Relaxed point defects in SrB4S7 (Pmn21)

Each is one defect in a periodic cell, named by the atoms that it adds and removes. Nearby atoms may have rearranged, and its site needn't be the most stable one. Unless it was free, the lattice is the bulk crystal's, which may come from another functional.

Sr in place of one S atom (B32S55Sr9, charge -4), relaxed in r2SCAN:
96
Lattice="0 -11.0224 0 0 -5.5112 10.643 -13.2273 0 0" pbc="T T T"
S -8.24 -7.338 -0.001
S -6.576 -10.037 0.132
Sr -0.026 -9.862 0.079
S -11.604 -7.226 0.068
Sr -13.067 -4.557 0.123
S -6.637 -4.473 0.096
S -1.711 -7.109 0.235
S -9.78 -4.595 0.239
S -3.483 -4.629 0.249
S -9.762 -10.152 0.304
S -3.433 -10.15 0.255
S -1.675 -1.586 0.255
S -11.594 -1.514 0.269
B -12.279 -7.746 1.67
B -9.97 -4.339 2.031
B -1.694 -7.299 2.148
B -10.058 -10.061 2.199
B -1.642 -1.821 2.16
B -11.625 -1.732 2.169
B -3.25 -10.051 2.291
B -3.304 -4.52 2.266
S -11.703 -9.264 2.62
Sr -9.858 -7.023 2.588
S -11.523 -3.58 2.602
Sr -6.722 -11.99 2.71
S -1.676 -9.134 2.695
S -0.042 -6.543 2.681
S -1.663 -3.67 2.65
S -0.059 -12.003 2.804
S -3.166 -11.897 2.914
S -10.087 -11.822 2.932
S -4.9 -9.433 2.922
S -8.037 -9.195 2.874
Sr -6.339 -6.658 2.888
S -3.227 -6.352 2.929
S -8.311 -4.206 2.941
S -4.952 -3.852 2.905
B -7.537 -8.76 4.519
B -4.88 -9.245 4.84
B -8.303 -3.782 4.794
B -4.992 -3.664 4.819
B -3.302 -11.991 4.919
B -3.292 -6.455 4.945
B -9.984 -11.995 4.967
B -9.799 -6.505 5.175
Sr -12.928 -4.591 5.192
S -8.329 -12.926 5.265
S -4.95 -12.847 5.326
Sr -13.061 -10.04 5.388
S -6.497 -10.003 5.437
S -4.847 -7.402 5.41
S -1.667 -12.674 5.546
S -8.143 -7.316 5.504
S -6.6 -4.479 5.457
S -11.596 -12.814 5.552
S -9.954 -10.213 5.61
S -3.319 -10.161 5.572
S -1.607 -7.04 5.568
S -3.449 -4.612 5.573
S -11.459 -7.207 5.656
S -9.786 -4.732 5.666
B -11.63 -12.896 7.473
B -1.633 -12.851 7.451
B -10.029 -10.129 7.535
B -11.644 -7.371 7.539
B -1.611 -7.31 7.478
B -3.255 -10.057 7.569
B -9.948 -4.514 7.627
B -3.268 -4.531 7.576
Sr -6.702 -12.057 7.915
S -11.607 -14.716 8.018
S -1.645 -14.684 7.972
S -0.021 -12.015 8.047
S -1.655 -9.15 8.004
Sr -6.663 -6.552 8.009
S -11.589 -9.186 8.116
S -4.933 -14.943 8.233
S -10.08 -11.933 8.223
S -3.162 -11.894 8.22
S -8.324 -9.475 8.161
S -4.944 -9.464 8.215
S -0.02 -6.526 8.155
S -3.16 -6.375 8.229
S -8.29 -14.931 8.304
S -10.091 -6.379 8.275
B -8.285 -9.203 10.047
B -4.969 -14.718 10.144
B -5.011 -9.205 10.121
B -8.219 -14.722 10.205
B -9.859 -11.964 10.195
B -3.355 -11.975 10.235
B -9.923 -6.457 10.227
B -3.331 -6.474 10.24
S -4.977 -12.871 10.621
S -8.299 -7.373 10.618
S -4.966 -7.356 10.622

Sr in place of one S atom (B32S55Sr9, charge +3, atomic moments summing to 0.5 μB), loosely relaxed in r2SCAN:
96
Lattice="0 -11.0224 0 0 -5.5112 10.643 -13.2273 0 0" pbc="T T T"
Sr -0.004 -10.015 0
S -6.613 -4.503 0.114
S -6.613 -9.972 0.176
S -9.774 -4.6 0.223
S -3.453 -4.6 0.224
S -9.77 -10.192 0.26
S -3.456 -10.189 0.262
S -11.509 -7.106 0.345
S -1.709 -7.093 0.349
S -11.56 -1.598 0.26
S -1.669 -1.598 0.263
B -10.938 -7.58 1.992
B -2.275 -7.572 1.999
B -9.89 -4.536 2.207
B -3.339 -4.539 2.209
B -11.626 -1.875 2.162
B -1.603 -1.878 2.164
B -9.89 -10.186 2.254
B -3.336 -10.186 2.258
Sr -6.613 -12.104 2.639
S -11.512 -9.174 2.648
S -1.716 -9.175 2.649
Sr -6.613 -6.549 2.655
S -11.58 -3.773 2.658
S -1.648 -3.774 2.658
S -0.001 -12.094 2.827
S -10.075 -11.997 2.931
S -3.157 -11.998 2.93
S -8.278 -9.496 2.913
S -4.949 -9.493 2.914
S -9.868 -6.385 2.905
S -3.364 -6.386 2.902
S -8.273 -3.879 2.891
S -4.957 -3.88 2.892
Sr -0.002 -6.286 2.964
B -8.232 -9.259 4.822
B -4.995 -9.257 4.822
B -8.23 -3.7 4.819
B -4.997 -3.7 4.819
B -9.876 -12.032 4.944
B -3.35 -12.032 4.944
B -9.822 -6.483 4.937
B -3.403 -6.479 4.933
S -8.258 -12.898 5.349
S -4.968 -12.897 5.35
Sr -0.001 -10.069 5.389
S -8.259 -7.42 5.362
S -4.964 -7.418 5.361
S -6.613 -4.531 5.425
S -9.773 -10.179 5.55
S -3.455 -10.179 5.549
S -6.613 -10.058 5.462
S -11.568 -7.023 5.467
S -1.659 -7.021 5.466
S -11.559 -12.606 5.627
S -1.668 -12.607 5.629
S -9.761 -4.638 5.566
S -3.466 -4.637 5.567
Sr -0.002 -4.184 5.785
B -11.614 -7.27 7.405
B -1.615 -7.269 7.404
B -11.58 -12.802 7.537
B -1.648 -12.802 7.539
B -9.918 -10.03 7.54
B -3.312 -10.031 7.539
B -9.911 -4.535 7.592
B -3.318 -4.534 7.592
S -11.559 -9.118 7.866
S -1.672 -9.118 7.863
Sr -6.614 -12.081 7.986
Sr -6.615 -6.577 7.968
S -11.498 -14.632 8.095
S -1.733 -14.631 8.097
S -0.001 -6.48 8.06
S -8.251 -14.973 8.241
S -4.978 -14.973 8.243
S 0 -12.034 8.211
S -10.059 -11.846 8.238
S -3.167 -11.844 8.239
S -8.266 -9.429 8.206
S -4.962 -9.428 8.207
S -10.073 -6.377 8.203
S -3.155 -6.375 8.202
B -8.238 -14.724 10.143
B -4.988 -14.722 10.145
B -8.224 -9.199 10.11
B -5.003 -9.198 10.111
B -9.866 -11.923 10.204
B -3.354 -11.923 10.205
B -9.883 -6.507 10.226
B -3.344 -6.503 10.227
Sr -0.005 -9.654 10.318
S -8.284 -12.868 10.636
S -4.938 -12.865 10.634
S -8.257 -7.363 10.617
S -4.968 -7.361 10.616

Sr in place of one S atom (B32S55Sr9, charge +1, atomic moments summing to 0.5 μB), loosely relaxed in r2SCAN:
96
Lattice="0 -11.0224 0 0 -5.5112 10.643 -13.2273 0 0" pbc="T T T"
Sr -0.067 -9.9 0.097
S -6.612 -4.501 0.113
S -6.614 -9.991 0.159
S -9.763 -4.611 0.231
S -3.467 -4.625 0.233
S -11.578 -1.58 0.248
S -9.768 -10.185 0.259
S -3.46 -10.191 0.262
S -11.535 -7.034 0.346
S -1.666 -1.599 0.255
S -1.674 -6.986 0.383
B -11.048 -7.527 2.044
B -2.032 -7.478 2.123
B -11.618 -1.861 2.15
B -9.877 -4.556 2.227
B -3.345 -4.591 2.233
B -1.624 -1.882 2.162
B -9.9 -10.18 2.268
B -3.325 -10.187 2.275
Sr -6.6 -12.122 2.626
S -11.482 -9.194 2.643
Sr -6.579 -6.569 2.649
S -1.767 -9.204 2.651
S -1.665 -3.766 2.651
S -11.551 -3.74 2.653
S -0.008 -12.096 2.807
S -10.059 -12.007 2.924
S -3.189 -12.031 2.927
S -8.263 -9.514 2.916
S -4.972 -9.515 2.914
S -9.829 -6.404 2.898
S -3.399 -6.438 2.885
S -8.256 -3.878 2.899
S -4.96 -3.883 2.9
Sr -13.174 -6.195 3.053
B -8.23 -9.256 4.82
B -4.997 -9.254 4.812
B -8.225 -3.697 4.82
B -4.998 -3.702 4.819
B -9.883 -12.027 4.93
B -3.352 -12.036 4.924
B -9.824 -6.472 4.902
B -3.401 -6.468 4.879
S -8.263 -12.891 5.347
Sr -0.041 -10.016 5.274
S -4.97 -12.897 5.35
S -8.264 -7.418 5.363
S -4.956 -7.419 5.367
S -6.613 -4.529 5.439
S -3.46 -10.182 5.544
S -6.613 -10.04 5.481
S -11.559 -7.024 5.478
S -1.661 -7.021 5.455
S -11.57 -12.592 5.613
S -1.666 -12.602 5.612
S -9.773 -10.176 5.551
S -9.755 -4.638 5.565
S -3.468 -4.641 5.563
Sr -0.007 -4.177 5.781
B -11.623 -7.283 7.411
B -1.614 -7.272 7.388
B -11.584 -12.802 7.522
B -1.653 -12.796 7.523
B -9.934 -10.036 7.542
B -3.302 -10.038 7.529
B -9.916 -4.545 7.588
B -3.32 -4.54 7.584
S -11.579 -9.133 7.875
S -1.662 -9.122 7.858
Sr -6.594 -12.085 8.001
Sr -6.604 -6.599 7.952
S -11.5 -14.632 8.088
S -1.741 -14.625 8.09
S -0.007 -6.478 8.055
S -8.255 -14.983 8.237
S -4.979 -14.979 8.236
S -0.003 -12.044 8.184
S -10.068 -11.854 8.231
S -3.162 -11.845 8.231
S -8.276 -9.442 8.213
S -4.955 -9.435 8.21
S -10.08 -6.387 8.2
S -3.153 -6.381 8.196
B -8.241 -14.734 10.142
B -4.982 -14.737 10.143
B -8.231 -9.206 10.118
B -4.99 -9.212 10.118
B -3.319 -11.963 10.213
B -9.887 -11.944 10.208
B -9.898 -6.496 10.226
B -3.337 -6.497 10.224
Sr -0.052 -9.748 10.342
S -8.29 -12.88 10.63
S -4.923 -12.89 10.632
S -8.269 -7.363 10.606
S -4.964 -7.367 10.604

Sr in place of one S atom (B32S55Sr9, charge -1, atomic moments summing to 0.5 μB), loosely relaxed in r2SCAN:
96
Lattice="0 -11.0224 0 0 -5.5112 10.643 -13.2273 0 0" pbc="T T T"
Sr -0.015 -9.858 0.069
S -11.579 -7.207 0.093
Sr -13.138 -4.538 0.077
S -6.617 -4.462 0.122
S -6.582 -10.01 0.164
S -9.743 -10.141 0.27
S -3.441 -10.144 0.256
S -1.698 -7.095 0.251
S -9.77 -4.586 0.251
S -3.454 -4.622 0.25
S -1.673 -1.578 0.26
S -11.588 -1.513 0.267
B -12.145 -7.686 1.751
B -9.949 -4.298 2.086
B -1.688 -7.297 2.164
B -1.652 -1.81 2.164
B -11.661 -1.749 2.169
B -9.945 -10.114 2.256
B -3.288 -10.048 2.275
B -3.273 -4.513 2.263
Sr -9.732 -6.992 2.549
Sr -6.604 -12.183 2.628
S -11.607 -9.276 2.625
S -11.547 -3.6 2.616
S -1.705 -9.135 2.696
S -0.017 -6.574 2.715
Sr -6.242 -6.523 2.683
S -1.645 -3.657 2.659
S -0.064 -11.998 2.809
S -10.08 -11.92 2.914
S -3.195 -11.893 2.914
S -8.224 -9.538 2.919
S -4.963 -9.452 2.924
S -3.21 -6.347 2.927
S -8.28 -4.143 2.924
S -4.924 -3.855 2.914
B -8.213 -9.247 4.833
B -4.971 -9.228 4.833
B -8.27 -3.773 4.794
B -4.984 -3.694 4.836
B -9.887 -12.013 4.912
B -3.337 -11.996 4.919
B -3.318 -6.465 4.936
B -9.862 -6.484 5.184
Sr -13.037 -4.53 5.232
S -8.271 -12.935 5.274
S -4.962 -12.88 5.342
Sr -13.218 -9.972 5.33
S -8.204 -7.377 5.251
S -4.923 -7.388 5.364
S -6.606 -4.52 5.448
S -6.591 -10.048 5.463
S -11.549 -12.608 5.577
S -1.677 -12.616 5.557
S -9.765 -10.168 5.57
S -3.44 -10.161 5.573
S -11.498 -7.163 5.633
S -1.642 -7.057 5.575
S -9.78 -4.699 5.644
S -3.448 -4.629 5.576
B -11.597 -12.833 7.488
B -1.628 -12.836 7.461
B -11.626 -7.337 7.539
B -1.62 -7.307 7.485
B -9.937 -10.044 7.588
B -3.273 -10.047 7.581
B -9.939 -4.5 7.619
B -3.267 -4.53 7.583
Sr -6.621 -12.079 7.943
S -11.585 -14.672 7.977
S -1.641 -14.675 7.965
S -11.557 -9.181 8.043
S -1.656 -9.155 7.984
Sr -6.641 -6.563 7.97
S -0.01 -11.999 8.064
S -0.012 -6.522 8.148
S -4.943 -14.956 8.237
S -10.033 -11.886 8.23
S -3.158 -11.885 8.225
S -8.262 -9.415 8.197
S -4.948 -9.45 8.227
S -3.159 -6.369 8.234
S -8.266 -14.935 8.277
S -10.077 -6.362 8.275
B -4.971 -14.721 10.144
B -8.254 -9.181 10.099
B -4.984 -9.198 10.13
B -8.195 -14.723 10.173
B -9.847 -11.954 10.215
B -3.332 -11.97 10.228
B -3.323 -6.469 10.239
B -9.907 -6.464 10.252
S -4.955 -12.868 10.609
S -8.206 -12.847 10.635
S -8.271 -7.352 10.642
S -4.96 -7.352 10.618

Sr in place of one S atom (B32S55Sr9, charge -3, atomic moments summing to 0.5 μB), relaxed in r2SCAN:
96
Lattice="0 -11.0224 0 0 -5.5112 10.643 -13.2273 0 0" pbc="T T T"
S -6.559 -10.032 0.132
Sr -0.01 -9.851 0.092
S -11.593 -7.221 0.087
Sr -13.086 -4.544 0.12
S -6.633 -4.471 0.099
S -3.425 -10.147 0.247
S -1.7 -7.092 0.246
S -9.776 -4.573 0.247
S -3.476 -4.625 0.242
S -9.733 -10.139 0.297
S -1.67 -1.581 0.257
S -11.589 -1.49 0.282
B -12.183 -7.708 1.732
B -9.955 -4.249 2.02
B -1.695 -7.29 2.161
B -1.646 -1.806 2.164
B -11.65 -1.719 2.179
B -9.962 -10.076 2.289
B -3.256 -10.045 2.271
B -3.292 -4.512 2.259
Sr -9.787 -6.906 2.54
S -11.616 -9.253 2.642
S -11.534 -3.57 2.604
Sr -6.68 -12.107 2.673
S -1.681 -9.128 2.695
S -0.021 -6.562 2.704
S -1.659 -3.657 2.654
S -0.069 -11.971 2.804
S -8.171 -9.357 2.807
Sr -6.305 -6.61 2.809
S -3.179 -11.892 2.911
S -4.914 -9.439 2.91
S -3.219 -6.346 2.926
S -8.308 -4.163 2.946
S -4.946 -3.861 2.907
S -10.092 -11.874 2.964
B -7.702 -8.854 4.499
B -4.891 -9.24 4.826
B -8.306 -3.776 4.811
B -4.994 -3.672 4.826
B -3.314 -11.988 4.917
B -3.301 -6.453 4.941
B -9.99 -12.019 4.998
B -9.856 -6.502 5.148
Sr -12.942 -4.601 5.211
S -8.327 -12.927 5.289
S -4.958 -12.852 5.324
Sr -13.067 -10.045 5.407
S -6.537 -9.995 5.38
S -4.873 -7.398 5.384
S -8.168 -7.307 5.369
S -1.673 -12.651 5.549
S -6.604 -4.489 5.457
S -11.605 -12.828 5.571
S -9.98 -10.231 5.633
S -3.359 -10.158 5.566
S -1.624 -7.049 5.571
S -3.45 -4.614 5.572
S -11.477 -7.213 5.683
S -9.793 -4.732 5.669
B -11.635 -12.905 7.49
B -1.636 -12.848 7.454
B -1.615 -7.311 7.483
B -10.034 -10.131 7.559
B -3.264 -10.057 7.57
B -11.643 -7.367 7.572
B -9.943 -4.519 7.632
B -3.265 -4.534 7.575
Sr -6.696 -12.064 7.915
S -11.599 -14.723 8.038
S -1.643 -14.683 7.969
S -1.661 -9.155 7.995
Sr -6.669 -6.578 7.967
S -0.023 -12.021 8.063
S -11.589 -9.184 8.142
S -4.934 -14.95 8.227
S -10.082 -11.942 8.238
S -3.165 -11.895 8.222
S -8.324 -9.467 8.158
S -4.951 -9.465 8.209
S -0.026 -6.522 8.166
S -3.16 -6.377 8.229
S -8.273 -14.943 8.292
S -10.081 -6.378 8.29
B -8.278 -9.199 10.048
B -4.959 -14.719 10.134
B -5.006 -9.205 10.116
B -8.188 -14.722 10.185
B -9.855 -11.978 10.202
B -3.343 -11.973 10.233
B -3.325 -6.474 10.236
B -9.907 -6.452 10.257
S -4.965 -12.871 10.616
S -8.21 -12.845 10.617
S -8.281 -7.367 10.623
S -4.964 -7.356 10.614

B in place of one S atom (B33S55Sr8, charge +1), loosely relaxed in r2SCAN:
96
Lattice="0 -11.0224 0 0 -5.5112 10.643 -13.2273 0 0" pbc="T T T"
Sr -0.101 -10.059 0.014
S -6.654 -4.525 0.115
S -3.484 -10.161 0.25
S -6.648 -9.997 0.175
S -1.742 -7.127 0.193
S -3.482 -4.653 0.243
S -9.817 -4.551 0.234
S -9.817 -10.223 0.268
S -8.635 -7.474 0.261
S -11.582 -1.613 0.258
S -1.707 -1.608 0.253
B -10.549 -7.246 0.597
B -11.445 -7.493 2.021
B -1.594 -7.346 2.078
B -11.611 -1.833 2.168
B -1.638 -1.825 2.165
B -9.95 -10.126 2.287
B -3.279 -10.049 2.257
B -3.284 -4.558 2.251
B -9.957 -4.522 2.285
S -13.091 -6.538 2.45
S -1.637 -9.171 2.634
Sr -6.599 -12.089 2.66
S -11.569 -9.244 2.666
Sr -6.616 -6.531 2.726
S -11.588 -3.667 2.68
S -1.66 -3.671 2.654
S -0.01 -12.043 2.792
S -10.059 -11.946 2.929
S -3.158 -11.89 2.918
S -8.289 -9.471 2.919
S -4.944 -9.439 2.906
S -3.109 -6.389 2.894
S -4.947 -3.951 2.909
S -8.288 -3.897 2.921
S -10.017 -6.359 2.951
B -8.248 -9.216 4.82
B -4.981 -9.204 4.808
B -8.245 -3.683 4.836
B -4.978 -3.706 4.815
B -9.903 -11.993 4.934
B -3.32 -11.982 4.923
B -3.315 -6.474 4.894
B -9.886 -6.46 4.964
S -8.276 -12.869 5.348
S -4.946 -12.881 5.304
Sr -0.014 -9.946 5.315
S -8.273 -7.374 5.34
S -4.941 -7.359 5.3
Sr -0.007 -4.44 5.318
S -6.61 -10.002 5.452
S -1.65 -7.078 5.547
S -6.617 -4.489 5.461
S -11.574 -12.59 5.598
S -1.653 -12.582 5.603
S -9.79 -10.139 5.554
S -3.452 -10.143 5.566
S -11.571 -7.059 5.552
S -9.773 -4.619 5.609
S -3.446 -4.638 5.567
B -11.62 -12.812 7.501
B -1.635 -12.826 7.511
B -9.954 -10.003 7.541
B -11.616 -7.293 7.457
B -1.629 -7.312 7.46
B -3.29 -10.04 7.573
B -9.954 -4.505 7.616
B -3.293 -4.543 7.581
Sr -6.56 -12.052 7.868
Sr -6.616 -6.578 7.94
S -1.671 -14.677 7.987
S -1.66 -9.159 7.963
S -11.582 -9.135 7.961
S -11.565 -14.634 8.062
S -0.012 -6.501 8.106
S -4.971 -14.967 8.23
S -13.223 -12.045 8.199
S -3.187 -11.881 8.224
S -10.08 -11.837 8.2
S -8.282 -9.434 8.21
S -4.957 -9.43 8.226
S -10.077 -6.362 8.231
S -3.173 -6.384 8.22
S -8.288 -14.896 8.28
B -5.02 -14.724 10.133
B -10.003 -11.758 10.077
B -8.25 -9.187 10.115
B -5.017 -9.225 10.139
B -8.292 -14.816 10.172
B -3.407 -11.996 10.219
B -9.922 -6.519 10.227
B -3.365 -6.488 10.232
S -5.045 -12.882 10.616
Sr -0.072 -9.941 10.626
S -8.274 -7.36 10.624
S -4.99 -7.377 10.628

B in place of one S atom (B33S55Sr8, charge +3), loosely relaxed in r2SCAN:
96
Lattice="0 -11.0224 0 0 -5.5112 10.643 -13.2273 0 0" pbc="T T T"
Sr -0.045 -9.925 0.025
S -8.204 -1.806 0.026
S -8.307 -7.323 0.093
S -11.605 -6.834 0.133
S -6.584 -4.477 0.102
S -3.441 -10.154 0.238
S -6.598 -9.943 0.184
S -3.429 -4.641 0.229
S -9.721 -4.512 0.165
S -1.635 -1.558 0.236
S -9.779 -10.131 0.325
S -1.651 -7.082 0.251
S -11.546 -1.547 0.283
B -11.713 -6.776 1.884
B -1.741 -7.387 2.12
B -9.847 -4.207 2.055
B -1.62 -1.851 2.137
B -3.287 -10.099 2.239
B -3.285 -4.564 2.233
B -11.618 -1.816 2.159
B -9.924 -10.123 2.332
Sr -6.515 -12.066 2.645
S -1.672 -9.203 2.645
Sr -6.425 -6.652 2.554
S -11.512 -3.741 2.611
S -1.639 -3.703 2.621
S -0.002 -12.118 2.841
S -11.615 -9.367 2.788
S -0.067 -6.639 2.822
S -10.035 -11.98 2.928
S -3.158 -11.935 2.896
S -4.931 -9.461 2.911
S -8.289 -9.441 2.938
S -3.209 -6.404 2.899
S -8.319 -4.254 2.948
S -4.939 -3.933 2.894
B -11.505 -7.573 3.293
B -8.212 -9.267 4.831
B -4.954 -9.234 4.818
B -4.968 -3.714 4.804
B -9.866 -12.035 4.918
B -3.342 -12.029 4.905
B -3.318 -6.488 4.913
B -8.225 -3.739 4.865
S -11.397 -7.047 5.084
S -8.221 -12.918 5.262
S -4.962 -12.902 5.317
S -8.16 -7.365 5.278
S -4.918 -7.397 5.337
B -9.689 -6.483 5.293
Sr -0.015 -4.348 5.323
Sr -0.105 -10.113 5.353
S -6.598 -4.533 5.435
S -6.583 -10.043 5.461
S -1.686 -12.663 5.559
S -11.517 -12.639 5.593
S -9.748 -10.168 5.576
S -3.429 -10.185 5.557
S -1.627 -7.077 5.555
S -3.437 -4.649 5.559
S -9.753 -4.639 5.694
B -11.575 -12.793 7.501
B -1.624 -12.84 7.464
B -1.646 -7.325 7.451
B -3.276 -10.057 7.554
B -9.876 -10.016 7.565
B -3.273 -4.533 7.568
B -9.971 -4.487 7.691
S -11.592 -9.174 7.915
S -1.647 -9.151 7.941
S -1.647 -14.675 7.985
Sr -6.578 -12.07 7.974
B -11.679 -7.377 8.01
S -13.21 -6.452 8.03
Sr -6.499 -6.542 8.001
S -11.572 -14.613 8.074
S -0.005 -11.985 8.066
S -4.94 -14.945 8.222
S -3.147 -11.888 8.216
S -10.002 -11.844 8.225
S -4.927 -9.436 8.212
S -8.243 -9.34 8.184
S -3.153 -6.373 8.217
S -8.288 -14.978 8.315
S -10.089 -6.384 8.312
B -4.969 -14.712 10.128
B -4.953 -9.201 10.116
B -8.164 -9.14 10.099
B -8.246 -14.685 10.21
B -3.313 -11.981 10.205
B -9.843 -11.889 10.215
B -3.314 -6.474 10.22
B -9.845 -6.458 10.326
Sr -0.159 -9.841 10.515
S -4.929 -12.868 10.61
S -4.924 -7.364 10.631

B in place of one S atom (B33S55Sr8, charge +5), loosely relaxed in r2SCAN:
96
Lattice="0 -11.0224 0 0 -5.5112 10.643 -13.2273 0 0" pbc="T T T"
S -8.216 -1.822 0.04
S -8.301 -7.334 0.083
S -11.608 -6.812 0.076
S -9.737 -4.518 0.141
S -6.593 -4.481 0.101
S -3.442 -10.164 0.248
S -6.582 -9.957 0.169
S -3.418 -4.622 0.239
S -1.653 -1.587 0.242
S -9.724 -10.137 0.306
S -1.654 -7.1 0.282
S -11.557 -1.505 0.271
B -11.891 -7.475 1.648
B -9.853 -4.164 2.029
B -1.876 -7.464 2.103
B -11.621 -1.769 2.143
B -9.652 -10.199 2.223
B -3.296 -10.127 2.248
B -3.254 -4.533 2.232
B -1.608 -1.819 2.15
Sr -6.379 -6.614 2.545
Sr -6.447 -12.116 2.628
S -11.419 -8.996 2.592
S -11.505 -3.674 2.614
S -1.601 -3.681 2.64
S -1.665 -9.223 2.657
S -13.212 -12.019 2.819
S -13.156 -6.685 2.751
S -10.055 -11.909 2.934
S -3.158 -11.949 2.911
S -4.92 -9.457 2.914
S -8.154 -9.439 2.917
S -3.161 -6.38 2.929
S -8.338 -4.24 2.934
S -4.911 -3.926 2.894
B -11.914 -7.634 3.708
B -8.183 -9.296 4.825
B -4.947 -9.235 4.82
B -8.212 -3.726 4.843
B -4.969 -3.714 4.804
B -9.861 -12.006 4.925
B -3.356 -12.028 4.923
B -3.317 -6.491 4.939
S -8.227 -12.905 5.244
S -8.167 -7.377 5.234
S -4.968 -12.907 5.322
S -4.916 -7.399 5.34
S -11.464 -6.943 5.26
B -9.666 -6.483 5.315
S -6.601 -4.545 5.418
Sr -0.06 -4.235 5.386
S -9.758 -10.137 5.547
Sr -0.222 -10.145 5.473
S -6.574 -10.041 5.481
S -1.702 -12.674 5.578
S -11.525 -12.604 5.589
S -3.436 -10.188 5.575
S -1.609 -7.066 5.557
S -3.442 -4.65 5.567
S -9.739 -4.646 5.682
B -11.563 -12.794 7.494
B -1.638 -12.843 7.486
B -1.648 -7.324 7.459
B -3.289 -10.059 7.577
B -9.87 -9.997 7.559
B -3.29 -4.542 7.569
B -9.968 -4.49 7.696
S -11.597 -9.171 7.897
S -1.667 -14.677 7.989
Sr -6.552 -12.068 7.972
S -1.667 -9.143 7.971
Sr -6.478 -6.544 8.007
S -11.56 -14.613 8.073
S 0 -12.001 8.088
B -11.696 -7.377 8.055
S -13.225 -6.451 8.067
S -4.943 -14.938 8.225
S -3.148 -11.89 8.239
S -9.982 -11.841 8.197
S -4.937 -9.437 8.221
S -8.24 -9.321 8.168
S -3.158 -6.379 8.222
S -8.275 -14.977 8.287
S -10.093 -6.393 8.318
B -4.958 -14.704 10.128
B -4.96 -9.2 10.122
B -8.167 -9.147 10.085
B -8.198 -14.683 10.177
B -3.317 -11.958 10.224
B -9.803 -11.905 10.172
B -3.328 -6.483 10.228
B -9.841 -6.478 10.312
Sr -0.204 -15.505 10.522
Sr -0.146 -9.772 10.509
S -4.919 -12.865 10.627
S -4.937 -7.366 10.633

B in place of one S atom (B33S55Sr8, charge -1), loosely relaxed in r2SCAN:
96
Lattice="0 -11.0224 0 0 -5.5112 10.643 -13.2273 0 0" pbc="T T T"
Sr -13.161 -9.946 0.016
S -8.273 -7.384 0.022
Sr -13.14 -4.505 0.038
S -6.609 -10.015 0.137
S -6.613 -4.508 0.134
S -9.773 -10.175 0.246
S -3.455 -4.642 0.25
S -3.448 -10.152 0.251
S -11.536 -7.13 0.263
S -1.661 -7.084 0.256
S -9.767 -4.683 0.276
S -11.555 -1.592 0.255
S -1.66 -1.568 0.257
B -11.479 -7.256 2.204
B -1.613 -7.313 2.162
B -11.592 -1.823 2.167
B -1.621 -1.805 2.159
B -9.959 -10.066 2.264
B -3.277 -10.05 2.26
B -9.957 -4.688 2.308
B -3.274 -4.54 2.26
Sr -6.649 -12.136 2.63
S -11.552 -9.157 2.648
S -1.652 -3.652 2.648
S -1.651 -9.161 2.658
Sr -6.572 -6.542 2.658
S -11.56 -3.671 2.658
S -13.22 -12.029 2.79
S -13.201 -6.515 2.783
S -10.063 -11.908 2.913
S -3.155 -11.888 2.914
S -8.278 -9.477 2.886
S -4.953 -9.463 2.912
S -3.153 -6.378 2.916
S -8.279 -3.987 2.92
S -4.941 -3.931 2.915
B -10.394 -6.197 3.039
B -9.999 -6.449 4.733
B -8.252 -9.19 4.778
B -4.989 -9.209 4.816
B -8.257 -3.726 4.808
B -4.984 -3.696 4.827
B -9.885 -11.997 4.915
B -3.328 -11.983 4.919
B -3.325 -6.467 4.924
S -8.319 -7.333 5.166
S -8.26 -12.888 5.306
S -4.957 -12.87 5.318
Sr -13.166 -9.933 5.284
S -4.951 -7.362 5.308
Sr -13.171 -4.473 5.29
S -6.625 -9.969 5.469
S -6.606 -4.489 5.474
S -11.556 -12.595 5.574
S -1.658 -12.582 5.574
S -9.771 -10.153 5.561
S -3.455 -10.147 5.57
S -11.578 -7.112 5.582
S -1.663 -7.076 5.58
S -9.784 -4.649 5.576
S -3.447 -4.63 5.576
B -11.589 -12.839 7.477
B -1.617 -12.833 7.477
B -11.596 -7.323 7.473
B -1.62 -7.319 7.488
B -9.944 -10.061 7.573
B -3.272 -10.053 7.579
B -9.934 -4.547 7.556
B -3.273 -4.541 7.584
Sr -6.663 -6.6 7.904
S -11.561 -14.683 7.975
S -1.648 -14.679 7.975
Sr -6.638 -12.098 7.961
S -11.562 -9.172 7.987
S -1.65 -9.169 7.979
S -13.218 -12.04 8.119
S -13.223 -6.53 8.135
S -8.272 -14.965 8.239
S -4.948 -14.972 8.236
S -10.057 -11.899 8.23
S -3.151 -11.893 8.233
S -8.279 -9.456 8.231
S -4.946 -9.459 8.231
S -10.058 -6.389 8.227
S -3.156 -6.381 8.236
B -8.244 -14.735 10.146
B -4.982 -14.73 10.143
B -8.262 -9.237 10.145
B -4.988 -9.215 10.138
B -9.899 -12.004 10.241
B -3.328 -11.991 10.24
B -9.89 -6.495 10.232
B -3.327 -6.478 10.242
S -4.955 -12.882 10.633
S -8.268 -7.39 10.631
S -4.958 -7.369 10.628
